Relaxed structures: F-43m SiC(110) on Pnma GeSe(001)

6 cells of SiC(110) on 2 of GeSe(001), with [1-1-1] along [010]; the film is strained by +2.3% and +0.5% in the plane and −0.4% along its normal. The learned potential PET-MAD placed the film on the substrate, for up to three pairs of terminations. DFT then relaxed up to 6 Å on each side of the interface, with the rest of the substrate held and the rest of the film rigid, and the same atoms of each slab alone.

The interface (72 C, 40 Ge, 40 Se and 72 Si atoms), relaxed in r2SCAN+rVV10:
224
Lattice="7.5709 0 0 0 10.9043 0 0 0 56" pbc="T T F"
Ge 2.84 0.512 7.262
Ge 6.625 0.512 7.262
Se 2.836 9.196 8.542
Se 6.622 9.196 8.542
Se 0.948 1.534 8.622
Se 4.733 1.534 8.622
Ge 0.944 4.102 9.087
Ge 4.729 4.102 9.087
Ge 0.943 9.579 10.222
Ge 4.728 9.579 10.222
Se 2.836 3.809 10.756
Se 6.622 3.809 10.756
Se 0.948 7.088 10.837
Se 4.733 7.088 10.837
Ge 2.839 1.29 11.408
Ge 6.625 1.29 11.408
Ge 2.841 6.818 12.532
Ge 6.627 6.818 12.532
Se 0.946 1.612 13.094
Se 4.732 1.612 13.094
Se 2.839 9.292 13.197
Se 6.625 9.292 13.197
Ge 0.946 4.108 13.677
Ge 4.732 4.108 13.677
Ge 0.946 9.56 14.9
Ge 4.732 9.56 14.9
Se 2.839 3.84 15.379
Se 6.625 3.84 15.379
Se 0.946 7.064 15.483
Se 4.732 7.064 15.483
Ge 2.839 1.344 15.963
Ge 6.625 1.344 15.963
Ge 2.839 6.796 17.185
Ge 6.625 6.796 17.185
Se 0.946 1.612 17.665
Se 4.732 1.612 17.665
Se 2.839 9.292 17.768
Se 6.625 9.292 17.768
Ge 0.946 4.108 18.248
Ge 4.732 4.108 18.248
Ge 0.946 9.56 19.471
Ge 4.732 9.56 19.471
Se 2.839 3.84 19.951
Se 6.625 3.84 19.951
Se 0.946 7.064 20.054
Se 4.732 7.064 20.054
Ge 2.839 1.344 20.534
Ge 6.625 1.344 20.534
Ge 2.839 6.796 21.756
Ge 6.625 6.796 21.756
Se 0.946 1.612 22.236
Se 4.732 1.612 22.236
Se 2.839 9.292 22.339
Se 6.625 9.292 22.339
Ge 0.946 4.108 22.819
Ge 4.732 4.108 22.819
Ge 0.946 9.56 24.042
Ge 4.732 9.56 24.042
Se 2.839 3.84 24.522
Se 6.625 3.84 24.522
Se 4.739 7.092 24.54
Se 0.942 7.067 24.77
Ge 6.714 1.329 25.002
Ge 2.802 1.361 25.087
Ge 2.969 6.825 26.33
Ge 6.586 6.839 26.481
Se 4.824 1.587 26.74
Se 0.923 1.559 26.813
Se 2.906 9.347 26.828
Se 6.632 9.384 26.868
Ge 0.821 3.948 27.763
Ge 5.03 3.959 27.807
Ge 4.755 10.252 28.336
Ge 1.033 9.421 28.544
Se 0.85 6.907 28.711
Se 2.923 3.186 28.988
Se 6.697 3.062 29.637
Se 4.391 6.774 29.822
Ge 3.154 4.896 30.625
Ge 7.562 7.604 30.827
Si 6.304 4.142 31.797
C 7.019 0.259 31.941
C 4.408 3.98 31.925
C 7.121 5.849 31.912
Si 3.724 7.766 31.857
C 4.477 9.409 31.92
C 1.954 2.122 31.98
C 1.829 7.577 31.976
Si 6.294 9.478 31.992
Si 1.409 5.779 32.096
Si 1.185 0.497 32.156
Si 3.695 2.291 32.203
C 6.96 3.113 33.331
C 4.49 1.225 33.442
Si 6.372 1.259 33.351
Si 1.288 3.073 33.43
C 4.441 6.698 33.382
C 1.961 10.302 33.439
Si 3.851 10.312 33.38
Si 3.845 4.905 33.523
Si 6.359 6.717 33.456
Si 1.285 8.517 33.487
C 6.976 8.505 33.501
C 1.973 4.834 33.565
Si 1.299 0.349 34.998
C 6.977 0.367 34.971
C 1.919 2.159 34.996
Si 3.821 2.161 35.012
C 4.477 3.963 35.011
Si 6.362 3.981 34.96
Si 1.304 5.801 35.034
C 6.975 5.787 34.992
C 1.941 7.606 35.012
Si 3.835 7.627 34.966
C 4.454 9.438 34.986
Si 6.343 9.45 34.998
C 4.459 1.243 36.525
Si 6.359 1.256 36.512
Si 1.306 3.071 36.53
C 6.986 3.066 36.507
C 1.939 4.88 36.546
Si 3.835 4.894 36.535
C 4.46 6.703 36.513
Si 6.351 6.711 36.524
Si 1.307 8.526 36.531
C 6.983 8.524 36.53
C 1.935 10.334 36.524
Si 3.83 10.334 36.516
Si 1.307 0.349 38.059
C 6.984 0.341 38.059
C 1.936 2.158 38.059
Si 3.83 2.166 38.059
C 4.46 3.976 38.059
Si 6.354 3.983 38.059
Si 1.307 5.801 38.059
C 6.984 5.793 38.059
C 1.936 7.61 38.059
Si 3.83 7.618 38.059
C 4.46 9.428 38.059
Si 6.354 9.435 38.059
C 4.46 1.249 39.591
Si 6.354 1.257 39.591
Si 1.307 3.075 39.591
C 6.984 3.067 39.591
C 1.936 4.884 39.591
Si 3.83 4.892 39.591
C 4.46 6.702 39.591
Si 6.354 6.709 39.591
Si 1.307 8.527 39.591
C 6.984 8.519 39.591
C 1.936 10.336 39.591
Si 3.83 10.344 39.591
Si 1.307 0.349 41.124
C 6.984 0.341 41.124
C 1.936 2.158 41.124
Si 3.83 2.166 41.124
C 4.46 3.976 41.124
Si 6.354 3.983 41.124
Si 1.307 5.801 41.124
C 6.984 5.793 41.124
C 1.936 7.61 41.124
Si 3.83 7.618 41.124
C 4.46 9.428 41.124
Si 6.354 9.435 41.124
C 4.46 1.249 42.657
Si 6.354 1.257 42.657
Si 1.307 3.075 42.657
C 6.984 3.067 42.657
C 1.936 4.884 42.657
Si 3.83 4.892 42.657
C 4.46 6.702 42.657
Si 6.354 6.709 42.657
Si 1.307 8.527 42.657
C 6.984 8.519 42.657
C 1.936 10.336 42.657
Si 3.83 10.344 42.657
Si 1.31 0.347 44.188
C 6.987 0.338 44.186
C 1.94 2.155 44.186
Si 3.834 2.164 44.188
C 4.464 3.972 44.186
Si 6.358 3.982 44.188
Si 1.31 5.799 44.188
C 6.987 5.79 44.186
C 1.94 7.607 44.186
Si 3.834 7.616 44.188
C 4.464 9.424 44.186
Si 6.358 9.434 44.188
C 4.457 1.251 45.721
Si 6.352 1.259 45.697
Si 1.305 3.076 45.697
C 6.981 3.069 45.721
C 1.933 4.886 45.721
Si 3.828 4.894 45.697
C 4.457 6.703 45.721
Si 6.352 6.711 45.697
Si 1.305 8.529 45.697
C 6.981 8.521 45.721
C 1.933 10.338 45.721
Si 3.828 10.346 45.697
Si 1.305 0.345 47.297
C 6.998 0.312 47.268
C 1.95 2.13 47.268
Si 3.829 2.162 47.297
C 4.474 3.947 47.268
Si 6.352 3.98 47.297
Si 1.305 5.797 47.297
C 6.998 5.764 47.268
C 1.95 7.582 47.268
Si 3.829 7.615 47.297
C 4.474 9.399 47.268
Si 6.352 9.432 47.297
Si 6.223 1.439 48.514
Si 1.176 3.256 48.514
Si 3.7 5.074 48.514
Si 6.223 6.891 48.514
Si 1.176 8.708 48.514
Si 3.7 10.526 48.514
C 4.487 1.196 48.737
C 7.01 3.013 48.737
C 1.963 4.83 48.737
C 4.487 6.648 48.737
C 7.01 8.465 48.737
C 1.963 10.282 48.737

The strained slab of F-43m SiC(110) alone (72 C and 72 Si atoms), relaxed in r2SCAN+rVV10:
144
Lattice="7.5709 0 0 0 10.9043 0 0 0 30.24" pbc="T T F"
C 7.014 0.295 6.727
C 1.966 2.113 6.727
C 4.49 3.93 6.727
C 7.013 5.748 6.727
C 1.966 7.565 6.727
C 4.49 9.382 6.727
Si 1.194 0.52 6.939
Si 3.717 2.337 6.939
Si 6.24 4.155 6.939
Si 1.194 5.972 6.939
Si 3.717 7.789 6.939
Si 6.241 9.607 6.939
C 4.481 1.224 8.203
Si 6.36 1.256 8.168
C 7.005 3.042 8.202
Si 1.313 3.073 8.167
C 1.959 4.859 8.202
Si 3.837 4.89 8.168
C 4.482 6.676 8.202
Si 6.36 6.708 8.168
Si 1.313 8.525 8.167
C 7.005 8.494 8.203
C 1.958 10.311 8.203
Si 3.836 10.342 8.167
Si 1.308 0.359 9.768
C 6.984 0.353 9.755
C 1.936 2.17 9.754
Si 3.831 2.176 9.768
C 4.46 3.988 9.755
Si 6.355 3.994 9.767
Si 1.308 5.811 9.767
C 6.984 5.805 9.755
C 1.936 7.622 9.755
Si 3.831 7.628 9.767
C 4.46 9.44 9.755
Si 6.355 9.446 9.768
C 4.468 1.251 11.287
Si 6.362 1.258 11.284
Si 1.315 3.075 11.284
C 6.992 3.068 11.287
C 1.944 4.885 11.287
Si 3.838 4.893 11.284
C 4.468 6.703 11.287
Si 6.362 6.71 11.284
Si 1.315 8.527 11.284
C 6.991 8.52 11.287
C 1.944 10.337 11.287
Si 3.838 10.345 11.284
C 6.989 0.345 12.821
Si 1.312 0.353 12.82
C 1.942 2.163 12.821
Si 3.836 2.17 12.82
C 4.466 3.98 12.821
Si 6.36 3.988 12.82
Si 1.312 5.805 12.82
C 6.989 5.797 12.821
C 1.942 7.615 12.821
Si 3.836 7.623 12.82
C 4.466 9.432 12.821
Si 6.36 9.44 12.82
C 4.466 1.254 14.353
Si 6.36 1.262 14.353
Si 1.312 3.079 14.353
C 6.989 3.071 14.353
C 1.942 4.889 14.353
Si 3.836 4.896 14.353
C 4.466 6.706 14.353
Si 6.36 6.714 14.353
Si 1.312 8.531 14.353
C 6.989 8.523 14.353
C 1.942 10.341 14.353
Si 3.836 10.349 14.353
C 6.989 0.345 15.886
Si 1.312 0.353 15.886
C 1.942 2.163 15.886
Si 3.836 2.17 15.886
C 4.466 3.98 15.886
Si 6.36 3.988 15.886
Si 1.312 5.805 15.886
C 6.989 5.797 15.886
C 1.942 7.615 15.886
Si 3.836 7.623 15.886
C 4.466 9.432 15.886
Si 6.36 9.44 15.886
C 4.466 1.254 17.418
Si 6.36 1.262 17.418
Si 1.312 3.079 17.418
C 6.989 3.071 17.418
C 1.942 4.889 17.418
Si 3.836 4.896 17.418
C 4.466 6.706 17.418
Si 6.36 6.714 17.418
Si 1.312 8.531 17.418
C 6.989 8.523 17.418
C 1.942 10.341 17.418
Si 3.836 10.349 17.418
C 6.993 0.342 18.947
Si 1.316 0.351 18.949
C 1.946 2.159 18.947
Si 3.84 2.169 18.949
C 4.47 3.977 18.947
Si 6.363 3.986 18.949
Si 1.316 5.803 18.949
C 6.993 5.794 18.947
C 1.946 7.611 18.947
Si 3.84 7.621 18.949
C 4.47 9.429 18.947
Si 6.363 9.438 18.949
C 4.463 1.256 20.483
Si 6.358 1.264 20.458
Si 1.31 3.081 20.458
C 6.986 3.073 20.483
C 1.939 4.89 20.483
Si 3.834 4.898 20.458
C 4.463 6.708 20.483
Si 6.358 6.716 20.458
Si 1.31 8.533 20.458
C 6.986 8.525 20.483
C 1.939 10.342 20.483
Si 3.834 10.35 20.458
C 7.003 0.317 22.029
C 1.956 2.134 22.029
C 4.48 3.951 22.029
C 7.003 5.769 22.029
C 1.956 7.586 22.029
C 4.48 9.404 22.029
Si 1.311 0.349 22.059
Si 3.834 2.167 22.059
Si 6.358 3.984 22.059
Si 1.311 5.802 22.059
Si 3.834 7.619 22.059
Si 6.358 9.436 22.059
Si 6.229 1.443 23.276
Si 1.182 3.26 23.276
Si 3.705 5.078 23.276
Si 6.229 6.895 23.276
Si 1.182 8.713 23.276
Si 3.705 10.53 23.276
C 4.492 1.2 23.499
C 7.016 3.017 23.499
C 1.969 4.835 23.499
C 4.492 6.652 23.499
C 7.016 8.469 23.499
C 1.969 10.287 23.499
